Relaxed crystal structures

Cu3Sn (Pmmn), relaxed in BEEF-vdW:
{"group": "Pmmn", "origin": 2, "cell": {"a": 4.371, "b": 5.587, "c": 4.921}, "sites": [["Cu", "2a", 0.25, 0.25, 0.2052], ["Cu", "4e", 0.25, 0.503, 0.6542], ["Sn", "2b", 0.25, 0.75, 0.1543]]}
